Relaxed point defects in CuGaO2 (R-3m)

Each is one defect in a periodic cell, named by the atoms that it adds and removes. Nearby atoms may have rearranged, and its site needn't be the most stable one. Unless it was free, the lattice is the bulk crystal's, which may come from another functional.

One O vacancy (Cu20Ga20O39, charge +2), loosely relaxed in r2SCAN:
79
Lattice="0 10.2744 0 7.4149 4.281 -5.7162 -7.4149 4.281 -5.7162" pbc="T T T"
Cu -0.031 8.556 -11.401
O -1.452 11.108 -9.579
O 1.446 11.103 -9.578
O -0.003 13.711 -9.599
O -1.48 16.318 -9.579
O 1.477 16.316 -9.577
Ga -2.974 10.28 -8.595
Ga 2.968 10.277 -8.593
Ga -1.5 12.883 -8.587
Ga 1.495 12.882 -8.589
Ga -3.004 15.395 -8.574
Ga -0.002 15.422 -8.601
Ga 3.001 15.393 -8.575
Ga -1.603 7.642 -8.462
Ga 1.604 7.638 -8.456
Ga -0.003 10.421 -8.461
O 0 6.934 -7.625
O -4.428 9.409 -7.574
O -1.417 9.387 -7.629
O 1.414 9.384 -7.631
O 4.423 9.408 -7.574
O -2.946 11.982 -7.579
O 2.941 11.981 -7.578
O -4.477 14.542 -7.559
O 4.473 14.542 -7.557
O -1.486 14.6 -7.58
O 1.484 14.598 -7.581
O -3.032 6.819 -7.53
O 3.033 6.817 -7.53
O -0.001 12.078 -7.547
Cu -1.465 4.312 -5.724
Cu 1.462 4.302 -5.725
Cu -6.017 6.748 -5.708
Cu -2.982 6.836 -5.69
Cu 2.976 6.844 -5.69
Cu 6.009 6.753 -5.71
Cu -0.001 6.903 -5.737
Cu -4.407 9.414 -5.726
Cu -1.46 9.401 -5.748
Cu 1.429 9.378 -5.749
Cu 4.409 9.419 -5.726
Cu -2.935 11.965 -5.727
Cu 0.001 12.045 -5.705
Cu 2.94 11.978 -5.727
Cu -5.982 12.093 -5.71
Cu 5.978 12.1 -5.71
Cu -4.578 14.534 -5.708
Cu 4.574 14.53 -5.706
O -4.495 4.264 -3.86
O -1.487 4.284 -3.872
O 1.482 4.283 -3.872
O 4.488 4.267 -3.859
O -2.971 6.844 -3.856
O -0.004 6.844 -3.88
O 2.964 6.845 -3.856
O -4.443 9.421 -3.876
O -1.495 9.408 -3.897
O 1.487 9.408 -3.901
O 4.438 9.423 -3.876
O -2.967 11.988 -3.875
O -0.002 11.996 -3.876
O 2.964 11.991 -3.875
Ga -2.926 3.416 -2.86
Ga -0.001 3.421 -2.86
Ga 2.924 3.417 -2.857
Ga -1.48 5.993 -2.85
Ga 1.475 5.994 -2.851
Ga -2.956 8.557 -2.856
Ga -0.002 8.561 -2.886
Ga 2.95 8.557 -2.857
Ga -1.47 11.118 -2.879
Ga 1.468 11.119 -2.881
O 0 10.261 -1.888
O -1.467 2.549 -1.842
O 1.465 2.548 -1.84
O -0.002 5.133 -1.849
O -1.477 7.711 -1.842
O 1.473 7.711 -1.843
Cu -0.001 5.136 -0.01

One Cu vacancy (Cu19Ga20O40, charge -1), relaxed in r2SCAN:
79
Lattice="0 10.2744 0 7.4149 4.281 -5.7162 -7.4149 4.281 -5.7162" pbc="T T T"
O 0 8.556 -9.561
O -1.496 11.136 -9.586
O 1.495 11.136 -9.586
O -0.001 13.69 -9.577
O -1.488 16.244 -9.589
O 1.485 16.244 -9.587
Ga -1.454 7.718 -8.624
Ga 1.453 7.718 -8.622
Ga 0 10.232 -8.619
Ga -2.969 10.269 -8.572
Ga 2.968 10.27 -8.571
Ga -1.481 12.83 -8.563
Ga 1.479 12.83 -8.564
Ga -2.969 15.412 -8.572
Ga -0.001 15.405 -8.568
Ga 2.967 15.412 -8.573
O 0 6.823 -7.559
O -2.949 6.857 -7.58
O 2.95 6.856 -7.579
O -4.457 9.42 -7.569
O -1.506 9.425 -7.561
O 1.505 9.425 -7.56
O 4.458 9.421 -7.568
O -2.971 11.984 -7.559
O 0 11.961 -7.571
O 2.97 11.984 -7.559
O -1.482 14.544 -7.562
O 1.482 14.544 -7.563
O -4.431 14.552 -7.557
O 4.431 14.551 -7.558
Cu -4.371 4.28 -5.714
Cu 1.486 4.28 -5.715
Cu -5.894 6.916 -5.714
Cu -2.962 6.854 -5.727
Cu -0.002 6.851 -5.712
Cu 2.961 6.853 -5.727
Cu 5.895 6.921 -5.715
Cu -4.463 9.414 -5.716
Cu -1.513 9.413 -5.716
Cu 1.512 9.418 -5.715
Cu 4.463 9.42 -5.715
Cu 7.414 9.416 -5.716
Cu -5.894 11.911 -5.716
Cu 5.893 11.915 -5.717
Cu -2.964 11.978 -5.704
Cu 0.002 11.982 -5.72
Cu 2.963 11.978 -5.704
Cu -1.487 14.553 -5.715
Cu 4.37 14.552 -5.716
O -4.432 4.281 -3.872
O -1.483 4.288 -3.868
O 1.481 4.288 -3.868
O 4.43 4.28 -3.874
O -2.971 6.848 -3.872
O 2.97 6.848 -3.873
O -0.001 6.87 -3.86
O -4.458 9.412 -3.863
O -1.506 9.407 -3.872
O 1.505 9.407 -3.87
O 4.456 9.412 -3.862
O -2.952 11.976 -3.852
O -0.001 12.009 -3.873
O 2.948 11.975 -3.851
Ga -2.968 3.42 -2.857
Ga 0 3.427 -2.863
Ga 2.968 3.419 -2.857
Ga -1.48 6.002 -2.868
Ga 1.48 6.002 -2.868
Ga -2.969 8.563 -2.859
Ga 2.968 8.563 -2.859
Ga -0.001 8.599 -2.813
Ga -1.455 11.113 -2.81
Ga 1.454 11.113 -2.807
O 0.001 5.142 -1.854
O -0.001 10.276 -1.872
O -1.485 2.587 -1.843
O 1.487 2.587 -1.842
O -1.495 7.697 -1.845
O 1.495 7.696 -1.845

One Ga vacancy (Cu20Ga19O40, charge -3), relaxed in r2SCAN:
79
Lattice="0 10.2744 0 7.4149 4.281 -5.7162 -7.4149 4.281 -5.7162" pbc="T T T"
Cu 0.002 13.693 -11.424
O 0.001 8.552 -9.585
O -1.477 11.123 -9.596
O 1.476 11.123 -9.595
O 0 13.699 -9.573
O -1.474 16.263 -9.571
O 1.475 16.263 -9.571
Ga -1.486 7.705 -8.58
Ga 1.488 7.705 -8.579
Ga -2.986 10.284 -8.568
Ga 0 10.274 -8.591
Ga 2.987 10.283 -8.569
Ga -1.496 12.842 -8.578
Ga 1.498 12.842 -8.578
Ga -2.985 15.401 -8.585
Ga 0.001 15.411 -8.561
Ga 2.987 15.4 -8.585
O -2.951 6.849 -7.572
O 2.955 6.848 -7.571
O 0.001 6.86 -7.571
O -4.43 9.393 -7.573
O -1.474 9.42 -7.583
O 1.476 9.42 -7.583
O 4.433 9.393 -7.574
O -2.933 11.988 -7.574
O 0.002 11.986 -7.581
O 2.937 11.988 -7.574
O -1.475 14.56 -7.558
O 1.478 14.56 -7.558
O -4.42 14.566 -7.55
O 4.424 14.565 -7.55
Cu -4.442 4.282 -5.713
Cu -1.48 4.285 -5.704
Cu 1.484 4.286 -5.704
Cu 4.443 4.281 -5.713
Cu -5.934 6.84 -5.733
Cu -2.97 6.846 -5.725
Cu -0.002 6.801 -5.721
Cu 2.974 6.848 -5.725
Cu 5.933 6.839 -5.733
Cu -4.45 9.416 -5.719
Cu 4.449 9.416 -5.72
Cu -1.531 9.45 -5.732
Cu 1.534 9.451 -5.733
Cu -5.876 11.946 -5.705
Cu 5.877 11.946 -5.705
Cu -2.965 11.987 -5.718
Cu 0 11.993 -5.73
Cu 2.969 11.987 -5.719
O -4.461 4.28 -3.867
O -1.497 4.273 -3.859
O 1.497 4.274 -3.86
O 4.461 4.28 -3.868
O -0.002 6.67 -3.933
O -2.992 6.836 -3.888
O 2.993 6.837 -3.888
O -4.48 9.415 -3.864
O 4.479 9.415 -3.864
O -1.655 9.515 -3.943
O 1.654 9.515 -3.944
O -2.984 12.009 -3.865
O 0 12.013 -3.893
O 2.984 12.01 -3.864
Ga -2.95 3.423 -2.861
Ga 0.001 3.424 -2.861
Ga 2.952 3.424 -2.861
Ga -1.433 6.07 -2.857
Ga 1.434 6.072 -2.859
Ga -2.868 8.56 -2.861
Ga 2.87 8.562 -2.861
Ga -1.433 11.05 -2.863
Ga 1.436 11.052 -2.865
O -1.495 2.573 -1.861
O 1.499 2.575 -1.862
O 0.002 5.108 -1.829
O -1.654 7.605 -1.777
O 1.657 7.606 -1.778
O 0.003 10.452 -1.79
Cu 0.004 0.058 -0.002

One Ga vacancy (Cu20Ga19O40, charge -2, atomic moments summing to 1.1 μB), relaxed in r2SCAN:
79
Lattice="0 10.2744 0 7.4149 4.281 -5.7162 -7.4149 4.281 -5.7162" pbc="T T T"
Cu -0.001 13.691 -11.425
O 0.001 8.552 -9.586
O -1.477 11.122 -9.596
O 1.477 11.123 -9.598
O 0 13.699 -9.575
O -1.475 16.262 -9.574
O 1.477 16.262 -9.575
Ga -1.487 7.706 -8.579
Ga 1.489 7.705 -8.578
Ga -2.987 10.284 -8.573
Ga 0.001 10.275 -8.59
Ga 2.988 10.284 -8.574
Ga -1.495 12.842 -8.578
Ga 1.497 12.842 -8.578
Ga -2.986 15.4 -8.581
Ga 0.001 15.409 -8.562
Ga 2.988 15.4 -8.58
O -2.953 6.85 -7.569
O 2.954 6.849 -7.57
O 0.001 6.86 -7.57
O -4.431 9.396 -7.571
O -1.476 9.421 -7.578
O 1.477 9.421 -7.58
O 4.432 9.394 -7.572
O -2.935 11.988 -7.572
O 0.001 11.986 -7.579
O 2.937 11.988 -7.573
O -1.476 14.561 -7.556
O 1.479 14.561 -7.557
O -4.424 14.564 -7.548
O 4.426 14.564 -7.549
Cu -7.411 4.349 -5.717
Cu -4.444 4.284 -5.713
Cu -1.48 4.286 -5.704
Cu 1.485 4.285 -5.705
Cu 4.443 4.281 -5.713
Cu -5.934 6.839 -5.733
Cu -2.968 6.845 -5.725
Cu -0.002 6.786 -5.721
Cu 2.973 6.847 -5.725
Cu 5.932 6.84 -5.733
Cu -4.45 9.417 -5.72
Cu 4.45 9.419 -5.72
Cu -1.549 9.46 -5.73
Cu 1.554 9.462 -5.733
Cu -5.86 11.938 -5.707
Cu 5.858 11.936 -5.704
Cu -2.964 11.987 -5.719
Cu 0.002 11.995 -5.729
Cu 2.968 11.984 -5.719
O -4.46 4.279 -3.87
O -1.496 4.274 -3.861
O 1.498 4.275 -3.862
O 4.462 4.28 -3.869
O 0 6.674 -3.937
O -2.988 6.839 -3.891
O 2.99 6.838 -3.89
O -4.478 9.415 -3.866
O 4.479 9.414 -3.865
O -1.649 9.512 -3.945
O 1.655 9.515 -3.948
O -2.983 12.007 -3.868
O 0 12.011 -3.894
O 2.985 12.008 -3.866
Ga -2.949 3.423 -2.861
Ga 0.001 3.424 -2.861
Ga 2.951 3.424 -2.861
Ga -1.433 6.069 -2.858
Ga 1.434 6.07 -2.859
Ga -2.87 8.56 -2.86
Ga 2.872 8.561 -2.862
Ga -1.433 11.052 -2.862
Ga 1.436 11.053 -2.865
O -1.496 2.572 -1.859
O 1.498 2.573 -1.86
O 0.002 5.11 -1.828
O -1.654 7.606 -1.773
O 1.651 7.609 -1.775
O 0.002 10.448 -1.786

One interstitial O atom (Cu20Ga20O41, charge -2), loosely relaxed in r2SCAN:
81
Lattice="0 10.2744 0 7.4149 4.281 -5.7162 -7.4149 4.281 -5.7162" pbc="T T T"
O 0.003 8.562 -9.582
O -1.48 11.134 -9.578
O 0.025 13.69 -9.571
O -1.424 16.238 -9.627
O 1.497 16.254 -9.565
O 1.452 11.105 -9.514
Ga -1.473 7.694 -8.613
Ga 1.485 7.7 -8.59
Ga -2.971 10.29 -8.61
Ga 2.964 10.275 -8.565
Ga -1.474 12.845 -8.572
Ga 1.491 12.835 -8.553
Ga -2.953 15.412 -8.619
Ga 0.014 15.406 -8.555
Ga -0.003 10.266 -8.543
Ga 2.965 15.406 -8.516
O -2.753 6.725 -7.583
O 0.035 6.851 -7.578
O 2.966 6.856 -7.57
O -1.475 9.423 -7.564
O 1.492 9.392 -7.552
O 4.438 9.392 -7.551
O -4.454 9.665 -7.58
O -2.95 12.018 -7.576
O -0.008 11.99 -7.556
O -1.465 14.534 -7.585
O -4.451 14.554 -7.577
O 2.965 11.982 -7.516
O 4.456 14.549 -7.5
O 1.473 14.55 -7.502
O -4.435 7.709 -6.05
Cu -4.452 4.294 -5.727
Cu -7.384 4.377 -5.726
Cu -1.518 4.364 -5.727
Cu -2.772 6.739 -5.683
Cu -6.106 6.75 -5.685
Cu -0.099 6.837 -5.722
Cu 6.024 6.841 -5.722
Cu 2.967 6.913 -5.736
Cu -7.385 9.408 -5.712
Cu -1.524 9.41 -5.712
Cu 1.482 9.384 -5.714
Cu 4.444 9.38 -5.713
Cu -4.456 9.633 -5.678
Cu -5.863 11.912 -5.715
Cu -3.032 11.913 -5.714
Cu -0.064 11.975 -5.729
Cu 5.996 11.986 -5.73
Cu 1.526 4.241 -5.639
Cu 4.399 4.24 -5.636
Cu 2.962 12.066 -5.649
O -4.451 4.281 -3.871
O -1.491 4.28 -3.866
O -0.009 6.855 -3.862
O 2.964 6.911 -3.911
O -1.512 9.411 -3.856
O 1.475 9.419 -3.874
O 4.454 9.417 -3.874
O -0.056 11.957 -3.908
O 1.504 4.269 -3.788
O 4.42 4.267 -3.783
O -2.937 6.824 -3.793
O -4.452 9.457 -3.783
O -2.981 11.974 -3.848
O 2.964 12.021 -3.795
Ga -2.969 3.418 -2.874
Ga -0.011 3.415 -2.897
Ga 1.482 6.009 -2.897
Ga -0.011 8.566 -2.857
Ga 1.469 11.133 -2.899
Ga -1.481 5.985 -2.825
Ga -2.977 8.555 -2.838
Ga 2.964 8.569 -2.839
Ga -1.499 11.125 -2.838
Ga 2.972 3.427 -2.301
O 1.276 2.453 -1.863
O -1.517 2.569 -1.862
O 1.465 7.737 -1.861
O -0.02 10.257 -1.866
O -0.01 5.141 -1.846
O -1.475 7.711 -1.84

One interstitial O atom (Cu20Ga20O41, charge -1, atomic moments summing to 1 μB), loosely relaxed in r2SCAN:
81
Lattice="0 10.2744 0 7.4149 4.281 -5.7162 -7.4149 4.281 -5.7162" pbc="T T T"
Cu -0.004 13.712 -11.425
O 0.009 8.571 -9.592
O -1.474 11.135 -9.588
O 0.021 13.697 -9.572
O -1.433 16.247 -9.612
O 1.495 16.257 -9.568
O 1.446 11.111 -9.53
Ga -1.469 7.706 -8.612
Ga 1.488 7.705 -8.589
Ga -2.967 10.286 -8.606
Ga 2.967 10.282 -8.573
Ga -1.476 12.85 -8.574
Ga 1.493 12.842 -8.551
Ga -2.953 15.417 -8.609
Ga 0.014 15.41 -8.551
Ga -0.002 10.271 -8.537
Ga 2.967 15.41 -8.521
O -2.779 6.765 -7.574
O 0.031 6.858 -7.573
O 2.966 6.86 -7.568
O -1.472 9.426 -7.559
O 1.495 9.402 -7.558
O 4.439 9.401 -7.557
O -4.438 9.608 -7.567
O -2.948 12.008 -7.575
O -0.007 11.996 -7.559
O -1.472 14.546 -7.574
O -4.449 14.554 -7.574
O 2.964 11.982 -7.52
O 1.476 14.555 -7.505
O 4.459 14.555 -7.503
O -4.503 7.62 -6.011
Cu -1.511 4.324 -5.725
Cu -6.143 6.749 -5.699
Cu -2.781 6.797 -5.688
Cu -0.054 6.853 -5.719
Cu 2.958 6.905 -5.731
Cu 5.968 6.853 -5.723
Cu -1.492 9.428 -5.707
Cu 1.488 9.39 -5.716
Cu 4.437 9.398 -5.715
Cu -4.421 9.576 -5.675
Cu -5.88 11.93 -5.712
Cu -3.013 11.92 -5.713
Cu -0.049 11.971 -5.728
Cu 5.986 11.983 -5.72
Cu 2.961 12.062 -5.65
Cu -4.446 14.53 -5.728
Cu 1.537 4.242 -5.642
Cu 4.4 4.243 -5.643
O -4.45 4.285 -3.877
O -1.496 4.289 -3.874
O -0.003 6.849 -3.863
O 2.966 6.896 -3.902
O -1.501 9.413 -3.852
O 1.479 9.413 -3.873
O 4.454 9.422 -3.873
O -0.05 11.961 -3.904
O 1.509 4.263 -3.786
O 4.425 4.268 -3.793
O -2.93 6.839 -3.806
O -4.443 9.455 -3.788
O -2.977 11.979 -3.85
O 2.963 12.026 -3.789
Ga -2.973 3.423 -2.872
Ga -0.019 3.42 -2.903
Ga 1.491 6.003 -2.884
Ga -0.005 8.561 -2.856
Ga 1.469 11.124 -2.901
Ga -1.479 5.99 -2.823
Ga -2.972 8.561 -2.825
Ga 2.97 8.566 -2.841
Ga -1.497 11.126 -2.839
Ga 2.958 3.416 -2.384
O 1.278 2.46 -1.861
O -1.513 2.575 -1.857
O 1.474 7.723 -1.853
O -0.013 10.258 -1.858
O -0.007 5.138 -1.843
O -1.471 7.712 -1.833
Cu 0.013 0.038 -0.01

One interstitial Ga atom (Cu20Ga21O40, charge +3), relaxed in r2SCAN:
81
Lattice="0 10.2744 0 7.4149 4.281 -5.7162 -7.4149 4.281 -5.7162" pbc="T T T"
Cu 0.013 13.687 -11.398
O 0.005 8.584 -9.576
O -1.46 11.122 -9.577
O 1.55 11.173 -9.613
O -1.478 16.258 -9.574
O 1.493 16.26 -9.58
O 0.024 13.685 -9.546
Ga -1.482 7.702 -8.586
Ga 1.478 7.709 -8.575
Ga -2.966 10.276 -8.591
Ga -1.494 12.841 -8.57
Ga -2.968 15.391 -8.568
Ga -0.007 15.424 -8.568
Ga -0.049 10.25 -8.504
Ga 2.965 15.474 -8.523
Ga 2.967 10.223 -8.434
Ga 1.43 12.879 -8.417
O -2.931 6.824 -7.561
O 0.01 6.859 -7.557
O -4.447 9.449 -7.568
O 2.969 6.894 -7.55
O -1.506 9.401 -7.535
O 1.458 9.436 -7.545
O 4.477 9.436 -7.545
O -2.956 11.977 -7.548
O -0.004 11.958 -7.539
O 2.968 11.993 -7.548
O -4.449 14.548 -7.535
O -1.461 14.547 -7.545
O 1.513 14.586 -7.542
O 4.42 14.585 -7.544
Cu -6.337 6.605 -5.763
Cu -2.578 6.632 -5.761
Cu -4.445 9.889 -5.772
Cu -4.456 4.288 -5.694
Cu 1.51 4.307 -5.688
Cu 4.4 4.287 -5.689
Cu 0.031 6.845 -5.709
Cu 5.895 6.844 -5.709
Cu 2.971 6.884 -5.702
Cu -1.497 9.413 -5.684
Cu 1.475 9.427 -5.689
Cu 4.457 9.421 -5.689
Cu -5.954 12.005 -5.709
Cu -2.944 12.004 -5.707
Cu -0.014 11.956 -5.69
Cu 2.973 11.988 -5.68
Cu 5.926 11.954 -5.692
Cu -1.431 14.541 -5.705
Cu 7.376 14.534 -5.705
Ga -4.466 7.715 -5.026
O -1.488 4.3 -3.86
O -0.028 6.839 -3.86
O -3.04 6.892 -3.901
O 2.964 6.859 -3.861
O -4.456 9.344 -3.901
O -2.981 11.976 -3.863
O -0.012 11.977 -3.856
O -4.452 4.311 -3.845
O 1.486 4.272 -3.844
O 4.439 4.271 -3.845
O -1.511 9.405 -3.832
O 1.479 9.407 -3.848
O 4.45 9.41 -3.846
O 2.965 11.983 -3.835
Ga -2.962 3.428 -2.865
Ga -0.001 3.419 -2.864
Ga 1.482 5.992 -2.873
Ga 0.008 8.559 -2.855
Ga 1.483 11.11 -2.857
Ga 2.964 3.413 -2.835
Ga -1.437 5.967 -2.789
Ga 2.966 8.556 -2.829
Ga -1.478 11.139 -2.848
Ga -2.914 8.598 -2.706
O 1.451 2.54 -1.844
O -1.493 2.576 -1.84
O 0.023 5.12 -1.816
O -1.479 7.677 -1.825
O 1.474 7.695 -1.834
O -0.017 10.264 -1.828

One interstitial Ga atom (Cu20Ga21O40, charge +1), relaxed in r2SCAN:
81
Lattice="0 10.2744 0 7.4149 4.281 -5.7162 -7.4149 4.281 -5.7162" pbc="T T T"
Cu 0.019 8.564 -11.417
O 0.012 8.558 -9.576
O -1.481 11.141 -9.578
O 1.491 11.133 -9.572
O -0.014 13.694 -9.569
O -1.479 16.256 -9.584
O 1.47 16.269 -9.568
Ga -1.469 7.695 -8.601
Ga -2.971 10.291 -8.599
Ga 0.014 10.281 -8.604
Ga -1.486 12.838 -8.55
Ga -2.969 15.392 -8.606
Ga -0.006 15.407 -8.556
Ga 1.48 7.699 -8.549
Ga 2.966 10.262 -8.542
Ga 1.476 12.845 -8.545
Ga 2.958 15.414 -8.538
O -2.973 6.816 -7.579
O 2.962 6.848 -7.551
O -0.015 6.853 -7.552
O -4.482 9.435 -7.575
O -1.461 9.438 -7.572
O 2.965 11.985 -7.553
O 1.484 9.417 -7.546
O 4.446 9.389 -7.538
O -2.968 11.974 -7.546
O 0.004 11.986 -7.545
O -4.445 14.548 -7.549
O -1.49 14.549 -7.55
O 4.446 14.55 -7.545
O 1.461 14.565 -7.54
Ga -2.892 8.573 -5.866
Cu 1.454 4.28 -5.703
Cu 4.448 4.269 -5.698
Cu -2.99 6.26 -5.695
Cu -5.931 6.847 -5.703
Cu -0.026 6.852 -5.705
Cu 2.98 6.868 -5.709
Cu 5.918 6.867 -5.706
Cu 1.566 9.42 -5.699
Cu 4.446 9.368 -5.697
Cu 7.357 9.418 -5.701
Cu -4.931 9.694 -5.691
Cu -0.916 9.756 -5.688
Cu -5.973 12.024 -5.701
Cu -2.971 11.967 -5.697
Cu 2.963 11.991 -5.71
Cu 5.922 11.993 -5.711
Cu 0.061 12.057 -5.698
Cu -4.489 14.502 -5.703
Cu -1.456 14.507 -5.702
O -4.46 4.266 -3.856
O -1.482 4.266 -3.855
O 1.464 4.277 -3.863
O -0.018 6.853 -3.858
O 2.96 6.861 -3.867
O 1.494 9.415 -3.852
O 4.446 9.399 -3.852
O -2.971 11.976 -3.85
O 0.007 11.991 -3.851
O 2.954 11.975 -3.867
O 4.446 4.279 -3.846
O -2.973 6.791 -3.831
O -4.499 9.441 -3.828
O -1.438 9.45 -3.83
Ga -2.97 3.414 -2.852
Ga 2.945 3.415 -2.879
Ga 1.464 6.001 -2.889
Ga -0.003 3.42 -2.832
Ga -1.49 5.981 -2.827
Ga -2.97 8.561 -2.829
Ga 0.001 8.563 -2.828
Ga 2.964 8.555 -2.834
Ga -1.482 11.135 -2.82
Ga 1.484 11.127 -2.837
O -1.484 2.567 -1.833
O 1.49 2.571 -1.833
O -0.005 5.138 -1.834
O -1.489 7.705 -1.838
O 1.477 7.703 -1.834
O 0.019 10.281 -1.822

One interstitial Ga atom (Cu20Ga21O40, charge +2, atomic moments summing to 1 μB), loosely relaxed in r2SCAN:
81
Lattice="0 10.2744 0 7.4149 4.281 -5.7162 -7.4149 4.281 -5.7162" pbc="T T T"
Cu 0.015 13.691 -11.406
O 0.003 8.573 -9.576
O -1.469 11.126 -9.575
O 1.511 11.144 -9.567
O 0.022 13.686 -9.554
O -1.467 16.257 -9.575
O 1.491 16.262 -9.573
Ga -1.482 7.703 -8.58
Ga 1.481 7.707 -8.568
Ga -2.968 10.278 -8.586
Ga -1.489 12.844 -8.57
Ga -2.964 15.401 -8.571
Ga -0.003 15.415 -8.561
Ga 2.966 10.238 -8.455
Ga -0.028 10.258 -8.516
Ga 1.449 12.863 -8.455
Ga 2.965 15.444 -8.521
O -2.923 6.824 -7.565
O 0.01 6.854 -7.555
O 2.966 6.876 -7.55
O -4.448 9.466 -7.568
O -1.5 9.408 -7.542
O 1.463 9.417 -7.537
O 4.467 9.417 -7.536
O -2.958 11.986 -7.548
O -0.014 11.971 -7.539
O 2.966 11.99 -7.535
O -1.469 14.547 -7.546
O -4.449 14.556 -7.541
O 1.494 14.576 -7.535
O 4.438 14.575 -7.537
Cu -4.452 4.293 -5.695
Cu 1.508 4.291 -5.685
Cu 4.42 4.285 -5.687
Cu -6.405 6.576 -5.738
Cu -2.517 6.6 -5.736
Cu 5.877 6.845 -5.707
Cu 0.046 6.85 -5.707
Cu 2.966 6.884 -5.703
Cu -1.492 9.413 -5.691
Cu 1.476 9.41 -5.689
Cu 4.452 9.408 -5.688
Cu -4.439 9.951 -5.742
Cu -5.96 12.019 -5.704
Cu -2.936 12.019 -5.704
Cu -0.021 11.966 -5.695
Cu 2.967 12.002 -5.678
Cu 5.947 11.966 -5.695
Cu -1.439 14.526 -5.702
Cu 7.369 14.518 -5.705
Ga -4.471 7.71 -5.211
O -1.489 4.292 -3.857
O -0.018 6.844 -3.858
O -2.997 6.864 -3.852
O 2.964 6.868 -3.863
O -4.451 9.386 -3.853
O -2.978 11.98 -3.858
O -0.02 11.977 -3.859
O -4.451 4.304 -3.845
O 1.487 4.276 -3.841
O 4.441 4.275 -3.844
O -1.507 9.406 -3.84
O 1.479 9.413 -3.847
O 4.45 9.414 -3.846
O 2.965 11.991 -3.835
Ga -2.966 3.426 -2.853
Ga -0.003 3.421 -2.86
Ga 1.483 5.997 -2.867
Ga 0.003 8.562 -2.854
Ga 1.48 11.12 -2.858
Ga 2.965 3.422 -2.821
Ga -1.457 5.976 -2.8
Ga 2.965 8.563 -2.832
Ga -1.483 11.133 -2.845
Ga -2.934 8.581 -2.744
O 1.441 2.539 -1.847
O -1.495 2.572 -1.838
O 0.017 5.126 -1.823
O -1.472 7.69 -1.824
O 1.475 7.706 -1.832
O -0.013 10.265 -1.831

O in place of one Cu atom (Cu19Ga20O41, charge -1), loosely relaxed in r2SCAN:
80
Lattice="0 10.2744 0 7.4149 4.281 -5.7162 -7.4149 4.281 -5.7162" pbc="T T T"
O -0.015 8.549 -11.041
O -1.478 11.125 -9.586
O 1.479 11.122 -9.586
O -0.001 13.699 -9.59
O -1.487 16.268 -9.578
O 1.487 16.266 -9.577
O -0.001 8.551 -9.525
Ga -1.508 7.686 -8.56
Ga 1.51 7.686 -8.563
Ga -2.965 10.269 -8.588
Ga -0.001 10.293 -8.574
Ga 2.966 10.269 -8.586
Ga -1.487 12.844 -8.591
Ga 1.487 12.844 -8.592
Ga -2.98 15.405 -8.583
Ga 0 15.412 -8.585
Ga 2.982 15.403 -8.581
O -2.981 6.841 -7.566
O 2.983 6.841 -7.567
O 0.002 6.85 -7.562
O -4.446 9.416 -7.576
O -1.48 9.414 -7.576
O 1.48 9.412 -7.576
O 4.448 9.417 -7.575
O -2.96 11.983 -7.574
O 0.001 11.996 -7.58
O 2.961 11.983 -7.575
O 4.449 14.547 -7.573
O -4.446 14.551 -7.573
O -1.483 14.556 -7.576
O 1.484 14.555 -7.577
Cu 1.496 4.288 -5.726
Cu -5.957 6.812 -5.725
Cu -2.998 6.832 -5.717
Cu 2.992 6.835 -5.718
Cu 5.963 6.82 -5.726
Cu 0.004 6.851 -5.71
Cu -4.464 9.406 -5.726
Cu -1.508 9.4 -5.733
Cu 1.51 9.401 -5.732
Cu 4.465 9.42 -5.725
Cu -5.946 12.016 -5.717
Cu -2.974 11.987 -5.72
Cu -0.001 12.027 -5.737
Cu 2.978 11.988 -5.721
Cu 5.946 12.036 -5.718
Cu -4.486 14.548 -5.721
Cu 4.502 14.536 -5.72
Cu -1.495 14.56 -5.726
O -4.449 4.272 -3.865
O -1.484 4.296 -3.876
O 1.484 4.295 -3.876
O 4.451 4.269 -3.864
O -2.974 6.843 -3.869
O 2.974 6.843 -3.87
O 0.001 6.863 -3.862
O -4.455 9.414 -3.874
O -1.517 9.397 -3.901
O 1.518 9.397 -3.899
O 4.454 9.415 -3.873
O -2.955 11.981 -3.868
O 0 12.027 -3.905
O 2.954 11.98 -3.869
Ga -2.95 3.421 -2.868
Ga 0.001 3.427 -2.873
Ga 2.951 3.42 -2.87
Ga -1.481 6.004 -2.858
Ga 1.483 6.003 -2.858
Ga -2.963 8.561 -2.864
Ga 2.964 8.561 -2.863
Ga 0.001 8.596 -2.842
Ga -1.451 11.114 -2.848
Ga 1.452 11.114 -2.847
O 0 10.274 -1.954
O -1.476 2.576 -1.862
O 1.48 2.575 -1.861
O 0.001 5.139 -1.86
O -1.489 7.705 -1.854
O 1.491 7.704 -1.854
Cu -0.002 5.134 -0.01
